Relaxed point defects in MgSiAl2P4 (I-42m)

Each is one defect in a periodic cell, named by the atoms that it adds and removes. Nearby atoms may have rearranged, and its site needn't be the most stable one. Unless it was free, the lattice is the bulk crystal's, which may come from another functional.

Mg in place of one Si atom (Al12Mg7P24Si5, charge -2), relaxed in r2SCAN:
48
Lattice="2.7894 -8.3682 -5.322 2.7894 8.3682 -5.322 8.3682 -2.7894 5.322" pbc="T T T"
Mg 5.545 0.007 -10.579
Al 5.64 -2.809 -8.035
Al 5.507 2.805 -8.027
P 6.949 -1.359 -6.836
P 4.186 1.364 -6.821
P 4.305 -4.276 -6.685
Mg 8.311 -2.746 -5.361
Si 5.57 -5.562 -5.332
Mg 2.819 -2.738 -5.333
Mg 5.576 0.002 -5.328
Mg 2.828 2.728 -5.32
Mg 8.355 2.735 -5.261
Si 5.588 5.526 -5.323
P 4.299 -6.832 -3.994
P 6.843 -4.274 -3.983
P 9.809 -1.237 -4.041
P 4.333 4.23 -3.996
P 12.409 -4.307 -3.95
P 4.199 -1.373 -3.829
P 6.951 1.35 -3.81
Al 5.595 -8.42 -2.736
Al 8.357 -5.558 -2.677
Al 11.11 -2.715 -2.721
Al 5.52 -2.817 -2.617
Al 2.772 -0.066 -2.592
Al 8.399 0.046 -2.611
Al 5.643 2.802 -2.614
Al 11.163 2.775 -2.636
P 7.066 -7.082 -1.393
P 9.655 -4.049 -1.364
P 9.651 -9.632 -1.335
P 4.06 -4.151 -1.312
P 1.461 -1.528 -1.254
P 7.122 -1.543 -1.343
P 4.06 1.53 -1.332
P 9.699 1.503 -1.257
P 7.099 4.118 -1.274
Mg 5.607 0 -0.074
Si 8.335 -8.341 -0.027
Si 8.376 -2.807 0.017
Si 8.382 2.801 0.009
P 9.633 -7.03 1.264
P 4.13 -1.529 1.266
P 7.078 1.508 1.326
P 7.093 -4.084 1.36
P 9.66 -1.54 1.375
Al 5.582 -2.787 2.665
Al 8.378 0.004 2.655

Mg in place of one Si atom (Al12Mg7P24Si5, charge -1, atomic moments summing to 0.5 μB), relaxed in r2SCAN:
48
Lattice="2.7894 -8.3682 -5.322 2.7894 8.3682 -5.322 8.3682 -2.7894 5.322" pbc="T T T"
Al 5.585 -2.827 -8.074
P 6.882 -1.291 -6.913
P 4.254 1.3 -6.899
P 4.296 -4.273 -6.694
Si 5.585 -5.545 -5.355
Mg 8.274 -2.703 -5.354
Mg 2.81 -2.754 -5.327
Mg 13.91 -2.778 -5.275
Mg 2.868 2.683 -5.304
Mg 8.375 2.754 -5.26
Si 5.587 5.527 -5.31
Mg 5.58 0.003 -5.204
P 4.307 -6.819 -4.036
P 6.844 -4.261 -3.993
P 12.399 -4.311 -3.988
P 9.808 -1.228 -4.03
P 4.339 4.226 -3.98
P 4.178 -1.397 -3.811
P 6.987 1.376 -3.795
Al 5.613 -8.363 -2.772
Al 8.358 -5.555 -2.684
Al 2.772 -5.541 -2.738
Al 11.083 -2.771 -2.747
Al 5.524 -2.824 -2.604
Al 2.764 -0.069 -2.578
Al 8.399 0.039 -2.585
Al 5.646 2.801 -2.596
Al 11.162 2.777 -2.62
P 7.065 -7.07 -1.389
P 9.648 -4.059 -1.353
P 9.648 -9.629 -1.337
P 4.063 -4.151 -1.299
P 7.117 -1.547 -1.334
P 4.064 1.527 -1.336
P 7.087 4.133 -1.269
P 1.464 -1.535 -1.241
P 9.716 1.483 -1.245
Mg 5.603 -0.001 -0.063
Si 8.338 -8.34 -0.03
Si 8.374 -2.808 0.028
Si 8.366 2.784 0.001
P 9.621 -7.037 1.284
P 4.124 -1.531 1.285
P 7.074 1.506 1.329
P 7.099 -4.083 1.373
P 9.669 -1.546 1.375
Al 8.375 0.001 2.647
Al 5.587 -2.788 2.671

Al in place of one P atom (Al13Mg6P23Si6, charge -2), relaxed in r2SCAN:
48
Lattice="2.7894 -8.3682 -5.322 2.7894 8.3682 -5.322 8.3682 -2.7894 5.322" pbc="T T T"
Al 5.578 -2.736 -8.015
Al 8.403 -0.043 -7.946
Al 5.543 2.794 -7.942
P 4.327 -4.246 -6.732
P 6.861 -1.321 -6.614
P 4.253 1.269 -6.591
Si 5.612 -5.547 -5.391
Mg 2.809 -2.83 -5.292
Mg 8.408 -2.777 -5.3
Si 5.581 -0.018 -5.321
Mg 2.775 2.804 -5.285
Al 4.297 -6.879 -3.974
P 6.916 -4.268 -3.991
P 12.396 -4.294 -4.009
P 4.302 -1.283 -3.962
P 9.911 -1.276 -3.957
P 6.899 1.277 -4.021
P 4.306 4.344 -4.004
Al 8.338 -5.602 -2.65
Al 5.581 -2.822 -2.668
Al 2.791 0.021 -2.657
Al 8.378 0.001 -2.664
Al 5.617 2.808 -2.73
Al 11.166 -2.797 -2.632
P 9.644 -9.654 -1.369
P 1.499 -1.502 -1.375
P 4.125 1.56 -1.428
P 7.095 4.076 -1.362
P 7.135 -7.149 -1.311
P 9.653 -4.094 -1.325
P 4.032 -4.031 -1.329
P 7.082 -1.505 -1.341
P 9.642 1.521 -1.327
Mg 5.567 -5.604 -0.128
Si 8.422 -8.366 0.03
Si 8.361 -2.801 -0.007
Si 2.804 -2.735 -0.006
Mg 5.526 0.01 -0.011
Si 8.332 2.781 0.006
Mg 11.109 5.543 -0.039
P 7.067 -4.092 1.301
P 9.623 -1.51 1.347
P 7.056 1.491 1.335
P 9.632 -7.066 1.396
P 4.103 -1.529 1.366
Al 8.355 -5.567 2.645
Al 5.597 -2.796 2.634
Al 8.367 0.012 2.676

Si in place of one Mg atom (Al12Mg5P24Si7, charge +1, atomic moments summing to 0.3 μB), loosely relaxed in r2SCAN:
48
Lattice="2.7894 -8.3682 -5.322 2.7894 8.3682 -5.322 8.3682 -2.7894 5.322" pbc="T T T"
Al 5.634 -2.76 -7.997
Al 8.338 -0.055 -7.997
Al 5.519 2.764 -7.995
P 4.291 -4.279 -6.706
P 6.851 -1.281 -6.619
P 4.283 1.283 -6.636
Si 5.527 -5.617 -5.39
Mg 8.331 -2.832 -5.286
Si 5.553 0 -5.295
Si 11.103 0.041 -5.303
Mg 2.795 2.807 -5.295
Mg 8.366 2.777 -5.326
Si 5.637 5.543 -5.295
P 4.144 -6.995 -4.101
P 12.578 -4.159 -4.088
P 6.773 -4.376 -3.98
P 4.258 -1.298 -3.971
P 9.853 -1.272 -3.983
P 6.853 1.276 -3.97
P 4.328 4.304 -3.963
Al 8.357 -5.584 -2.679
Al 5.553 -2.804 -2.665
Al 11.172 -2.737 -2.681
Al 2.77 0.007 -2.651
Al 8.353 -0.002 -2.656
Al 5.589 2.782 -2.654
Al 8.408 5.564 -2.633
P 7.057 -7.088 -1.388
P 4.069 -4.111 -1.366
P 9.658 -4.069 -1.39
P 7.076 -1.524 -1.351
P 4.069 1.495 -1.344
P 9.668 1.509 -1.348
P 7.092 4.08 -1.331
P 9.707 -9.674 -1.199
P 1.475 -1.457 -1.194
Mg 11.136 -5.585 -0.023
Si 8.376 -2.795 -0.026
Mg 5.617 0.025 0.005
Si 8.42 2.82 -0.049
P 7.099 -4.07 1.332
P 9.645 -1.516 1.333
P 9.627 -7.064 1.356
P 4.118 -1.513 1.363
P 7.153 1.563 1.35
Al 8.36 -5.548 2.682
Al 8.387 -0.013 2.657
Si 8.361 -2.794 5.214

Al in place of one Mg atom (Al25Mg11P48Si12, charge +1), relaxed in r2SCAN:
96
Lattice="-8.3682 -8.3682 -5.322 8.3682 -8.3682 -5.322 5.5788 -5.5788 10.644" pbc="T T T"
P 1.436 -15.301 -9.353
Al -0.015 -13.951 -7.969
P 1.293 -12.455 -6.66
P -4.349 -12.386 -6.67
P -1.281 -15.445 -6.639
Si 5.611 -11.132 -5.359
Si 0.003 -16.727 -5.297
Mg -2.819 -13.915 -5.329
Mg 2.821 -13.92 -5.285
Si 0.004 -11.165 -5.324
Si -5.605 -11.128 -5.286
Mg 2.79 -8.368 -5.322
P 4.298 -18.034 -3.976
P 1.296 -15.451 -3.969
P -1.279 -12.442 -3.991
P 4.361 -12.384 -3.969
P -4.297 -9.865 -3.975
P 1.288 -9.885 -3.987
P 6.931 -9.802 -4.032
P -1.272 -6.853 -3.98
P 4.302 -6.861 -3.965
Al 2.805 -16.739 -2.658
Al 0 -13.945 -2.662
Al 5.593 -13.941 -2.651
Al -2.783 -11.165 -2.666
Al 8.39 -11.152 -2.654
Al 2.8 -11.149 -2.662
Al 0.004 -8.372 -2.668
Al -2.798 -5.599 -2.663
Al 2.776 -5.571 -2.657
Al -5.583 -8.385 -2.648
Al 5.589 -8.345 -2.642
P 1.515 -12.663 -1.352
P -1.513 -9.648 -1.351
P -1.505 -4.075 -1.357
P 4.145 -20.878 -1.291
P 1.571 -18.297 -1.349
P -1.496 -15.238 -1.341
P 4.071 -15.22 -1.338
P 7.095 -12.647 -1.337
P 4.09 -9.654 -1.341
P 9.641 -9.639 -1.328
P -4.086 -7.088 -1.33
P 1.515 -7.095 -1.346
Si 2.821 -19.553 0.038
Mg 0.032 -16.765 -0.031
Mg 5.581 -16.727 0.003
Si 2.785 -13.939 0.001
Si 8.382 -13.938 0.001
Mg -5.573 -11.161 -0.011
Mg 0.006 -11.153 -0.016
Mg 5.581 -11.16 0.026
Si -2.792 -8.381 0
Si 2.802 -8.366 -0.004
Mg -0.002 -5.593 -0.005
P 1.497 -15.233 1.334
P 7.093 -15.215 1.338
P -1.51 -12.671 1.321
P 9.67 -12.663 1.346
P 1.518 -9.651 1.332
P -1.52 -7.09 1.339
P 4.076 -7.084 1.332
P 1.502 -4.074 1.343
P 4.075 -18.242 1.356
P 4.062 -12.671 1.351
P 7.102 -9.65 1.36
Al -0.003 -13.93 2.645
Al 0.006 -8.366 2.645
Al 2.783 -16.72 2.666
Al 8.356 -16.742 2.652
Al 11.167 -13.971 2.65
Al 5.582 -13.941 2.666
Al -2.763 -11.164 2.65
Al 2.795 -11.151 2.661
Al 8.38 -11.168 2.669
Al 5.58 -8.364 2.661
Al 2.794 -5.589 2.66
P 4.307 -15.46 3.979
P 9.877 -15.457 3.967
P 1.281 -12.448 3.974
P 6.863 -12.43 3.99
P -1.283 -9.875 3.974
P 4.297 -9.869 3.985
P 1.277 -6.86 3.98
P 4.301 -4.304 3.971
Mg 2.804 -13.946 5.321
Si -0.027 -11.187 5.288
Si 5.579 -11.144 5.325
Mg 2.754 -8.399 5.326
Si 5.582 -5.588 5.304
P 4.291 -6.868 6.638
P 1.229 -9.932 6.671
P 6.867 -9.858 6.662
Al 5.559 -8.361 7.968
P 7.019 -7.018 9.348
Al 5.582 -5.581 10.64

Si in place of one Al atom (Al23Mg12P48Si13, charge +1), relaxed in r2SCAN:
96
Lattice="-8.3682 -8.3682 -5.322 8.3682 -8.3682 -5.322 5.5788 -5.5788 10.644" pbc="T T T"
P 1.446 -15.185 -9.269
Si 0.003 -13.948 -7.988
P -1.232 -15.392 -6.706
P 1.24 -12.505 -6.704
P -4.298 -12.435 -6.662
Si 0.045 -16.709 -5.325
Mg 2.808 -13.964 -5.318
Mg -2.797 -13.928 -5.316
Si -5.58 -11.151 -5.318
Si -0.026 -11.178 -5.325
Si 5.579 -11.163 -5.325
Mg -2.786 -8.36 -5.318
Mg 8.352 -8.383 -5.33
P 4.306 -18.016 -3.991
P 1.3 -15.444 -3.966
P -1.29 -12.438 -3.971
P 4.298 -12.439 -3.986
P -4.311 -9.856 -3.984
P 1.292 -9.905 -4.014
P 6.864 -9.886 -3.981
P -1.265 -6.859 -3.992
P 4.305 -6.854 -3.984
Al 2.816 -16.735 -2.655
Al 5.586 -13.95 -2.662
Al 2.806 -11.153 -2.66
Al 8.37 -11.171 -2.663
Al -2.803 -11.144 -2.653
Al 0.009 -8.381 -2.681
Al 5.585 -8.365 -2.692
Al -2.771 -5.581 -2.667
Al 2.785 -5.577 -2.661
Al 0.006 -13.938 -2.646
Al -5.582 -8.361 -2.635
P -1.499 -9.648 -1.35
P 1.519 -7.104 -1.353
P 1.547 -18.236 -1.316
P -1.502 -15.227 -1.339
P 4.081 -15.226 -1.326
P 1.524 -12.66 -1.335
P 7.085 -12.664 -1.334
P 4.097 -9.637 -1.338
P 9.648 -9.647 -1.345
P -4.06 -7.084 -1.349
P -1.506 -4.067 -1.342
Mg 0.004 -16.737 0.005
Mg 5.605 -16.723 -0.004
Si -2.781 -13.944 -0.001
Si 2.795 -13.946 0.008
Si 8.376 -13.941 -0.004
Mg -5.571 -11.163 -0.001
Mg 0.005 -11.154 0
Mg 5.584 -11.157 0.019
Si -2.779 -8.371 -0.008
Si 2.799 -8.371 0.001
Mg 0.008 -5.585 -0.013
P 1.53 -15.245 1.346
P 7.092 -15.219 1.345
P -1.494 -12.674 1.338
P 9.649 -12.66 1.341
P 1.513 -9.646 1.342
P 7.106 -9.613 1.32
P -1.51 -7.083 1.328
P 4.081 -7.087 1.33
P 1.516 -4.074 1.335
P 4.136 -18.287 1.378
P 4.06 -12.664 1.356
Al 8.369 -16.744 2.632
Al 11.147 -13.964 2.648
Al -2.782 -11.164 2.644
Al 0.002 -8.355 2.647
Al 2.803 -16.737 2.692
Al 0.008 -13.956 2.662
Al 5.589 -13.929 2.663
Al 2.779 -11.152 2.679
Al 8.389 -11.135 2.66
Al 5.584 -8.362 2.661
Al 2.797 -5.579 2.659
P 4.311 -15.452 3.983
P 9.861 -15.473 3.983
P -1.275 -15.45 3.987
P 12.445 -12.455 3.965
P 1.254 -12.438 4.009
P 6.87 -12.413 3.975
P -1.286 -9.867 3.967
P 4.302 -9.871 3.978
P 1.282 -6.859 3.978
P 4.302 -4.301 3.979
Mg 8.366 -13.941 5.308
Si 11.184 -11.191 5.321
Si -0.02 -11.122 5.324
Si 5.585 -11.143 5.32
Mg 2.797 -8.361 5.318
P 1.283 -9.882 6.66
P 6.864 -9.871 6.667
P 4.307 -6.857 6.66
Al 5.581 -8.362 7.985

Mg in place of one Al atom (Al23Mg13P48Si12, charge -1), relaxed in r2SCAN:
96
Lattice="-8.3682 -8.3682 -5.322 8.3682 -8.3682 -5.322 5.5788 -5.5788 10.644" pbc="T T T"
P 1.589 -15.291 -9.36
Mg 0.002 -13.947 -7.979
P 1.345 -12.358 -6.6
Mg 2.776 -13.941 -5.314
Si 0.026 -11.131 -5.316
Si 5.581 -11.15 -5.321
Mg -2.794 -8.374 -5.325
Mg 2.792 -8.379 -5.304
P 4.294 -18.015 -3.975
P 1.257 -15.473 -3.992
P -1.261 -12.437 -3.989
P 4.304 -12.433 -3.977
P -4.281 -9.905 -3.977
P 6.854 -9.872 -3.981
P -1.291 -6.858 -3.971
P 4.296 -6.862 -3.98
P 1.262 -9.848 -3.944
Al 2.763 -16.742 -2.667
Al -0.003 -13.957 -2.672
Al 5.573 -13.94 -2.658
Al -2.772 -11.175 -2.668
Al 2.77 -11.163 -2.665
Al 8.367 -11.145 -2.66
Al -5.563 -8.382 -2.681
Al -2.806 -5.576 -2.657
Al 2.794 -5.581 -2.664
Al 5.565 -8.381 -2.633
Al -0.007 -8.35 -2.635
P 4.057 -15.226 -1.358
P 4.064 -20.782 -1.325
P 1.497 -12.674 -1.346
P 7.094 -12.669 -1.346
P 4.036 -9.664 -1.342
P -1.52 -9.646 -1.331
P 9.648 -9.648 -1.338
P 7.021 -7.161 -1.281
P -4.073 -7.091 -1.333
P 1.503 -7.067 -1.326
P -1.511 -4.07 -1.341
P 4.065 -4.071 -1.34
Si 2.762 -19.489 0.001
Mg 5.563 -16.745 -0.003
Si 8.364 -13.95 0.003
Si 2.786 -13.945 -0.007
Mg -0.004 -11.16 0
Mg 5.575 -11.157 -0.019
Mg 11.15 -11.153 0.002
Si -2.797 -8.363 0.01
Si 2.782 -8.361 0
Si 8.326 -8.397 0.006
Mg -0.008 -5.571 0.016
Mg 5.582 -5.589 0.002
Si 2.791 -2.792 -0.001
P 3.995 -18.182 1.287
P 1.486 -15.203 1.333
P 7.088 -15.232 1.335
P -1.527 -12.657 1.342
P 4.083 -12.672 1.323
P 9.647 -12.675 1.341
P 1.511 -9.649 1.336
P 1.507 -4.063 1.347
P 7.074 -9.686 1.362
P -1.51 -7.092 1.356
P 4.058 -7.091 1.353
Al 2.766 -16.727 2.636
Al 2.807 -11.161 2.639
Al 8.378 -16.716 2.688
Al 5.569 -13.968 2.659
Al -0.009 -13.932 2.658
Al 11.175 -13.926 2.67
Al 8.345 -11.186 2.664
Al -2.795 -11.147 2.676
Al 0.001 -8.381 2.671
Al 5.576 -8.376 2.66
Al 2.784 -5.578 2.664
P 1.31 -12.433 3.948
P 4.287 -15.46 3.979
P 9.903 -15.431 3.979
P 6.847 -12.467 3.99
P -1.269 -9.889 3.992
P 4.299 -9.885 3.984
P 9.838 -9.891 3.954
P 1.278 -6.859 3.984
P 6.852 -6.859 3.98
P 4.297 -4.297 3.984
Mg -2.782 -13.937 5.323
Si 0.028 -11.19 5.317
Si 5.576 -11.173 5.324
Mg 2.783 -8.378 5.327
Mg 8.366 -8.37 5.318
Si 5.574 -5.581 5.324
P 1.274 -9.874 6.668
P 6.853 -9.885 6.657
P 4.295 -6.86 6.665
Al 5.582 -8.373 7.981
P 7.086 -7.093 9.295

Al in place of one Si atom (Al25Mg12P48Si11, charge -1), relaxed in r2SCAN:
96
Lattice="-8.3682 -8.3682 -5.322 8.3682 -8.3682 -5.322 5.5788 -5.5788 10.644" pbc="T T T"
P 1.513 -15.226 -9.302
Al -0.038 -13.947 -8.002
P 1.269 -12.448 -6.672
Mg 2.773 -13.96 -5.307
Si -0.006 -11.178 -5.319
Si 5.578 -11.157 -5.314
Mg 2.777 -8.394 -5.317
Mg 8.365 -8.37 -5.305
P 4.287 -18.011 -3.969
P -1.28 -12.454 -3.97
P 4.293 -12.44 -3.985
P -4.278 -9.893 -4.02
P 1.272 -9.9 -3.975
P 6.854 -9.885 -3.98
P -1.289 -6.874 -3.967
P 4.276 -6.861 -4.018
P 1.317 -15.413 -3.92
Al 5.576 -13.94 -2.654
Al -2.793 -11.169 -2.667
Al 8.404 -11.166 -2.683
Al -5.577 -8.409 -2.681
Al -0.005 -8.389 -2.656
Al 5.575 -8.336 -2.678
Al -2.805 -5.592 -2.656
Al 2.787 -5.592 -2.672
Al 2.789 -16.697 -2.642
Al 0.032 -13.946 -2.637
Al 2.788 -11.166 -2.647
P 7.093 -12.659 -1.351
P 9.688 -9.695 -1.402
P 7.044 -7.048 -1.401
P 4.069 -4.081 -1.358
P 4.088 -15.212 -1.307
P 1.508 -12.644 -1.295
P -1.52 -9.658 -1.33
P 4.076 -9.647 -1.35
P -4.084 -7.1 -1.345
P 1.508 -7.104 -1.348
P -1.523 -4.074 -1.344
Mg 5.593 -16.729 0
Si 2.791 -13.94 0.022
Si 8.366 -13.933 0.003
Mg -0.011 -11.152 0.029
Mg 5.584 -11.154 0.015
Mg 11.143 -11.149 -0.01
Si -2.804 -8.37 0.005
Si 2.8 -8.371 0
Al 8.364 -8.372 0.002
Mg -0.008 -5.595 -0.021
Mg 5.583 -5.595 -0.014
Si 2.794 -2.803 -0.02
P 4.064 -18.229 1.301
P 1.502 -15.234 1.344
P 7.095 -15.223 1.344
P 1.511 -9.639 1.347
P -1.517 -7.087 1.34
P 1.515 -4.1 1.3
P -1.525 -12.671 1.352
P 4.069 -12.667 1.358
P 9.636 -12.659 1.354
P 7.036 -9.695 1.402
P 4.074 -7.099 1.352
Al 2.793 -16.746 2.651
Al 8.358 -16.742 2.669
Al -0.006 -13.951 2.661
Al 5.579 -13.952 2.668
Al 11.144 -13.941 2.666
Al -2.802 -11.152 2.666
Al 2.789 -11.152 2.67
Al 8.322 -11.163 2.681
Al -0.002 -8.361 2.662
Al 5.571 -8.407 2.684
Al 2.791 -5.584 2.655
P 4.302 -15.47 3.976
P 9.875 -15.467 3.981
P 6.842 -12.466 4.019
P 1.276 -12.438 3.978
P 12.436 -12.443 3.987
P -1.275 -9.878 3.979
P 4.267 -9.88 4.028
P 9.873 -9.879 3.968
P 1.277 -6.854 3.988
P 6.853 -6.861 3.986
P 4.292 -4.301 3.987
Mg 2.797 -13.952 5.303
Si -0.004 -11.163 5.325
Si 5.564 -11.168 5.34
Si 11.143 -11.15 5.307
Mg 2.772 -8.36 5.348
Mg 8.364 -8.376 5.311
Si 5.576 -5.584 5.32
P 1.269 -9.881 6.67
P 6.85 -9.881 6.668
P 4.294 -6.85 6.674
Al 5.57 -8.371 7.986
P 7.08 -7.089 9.303
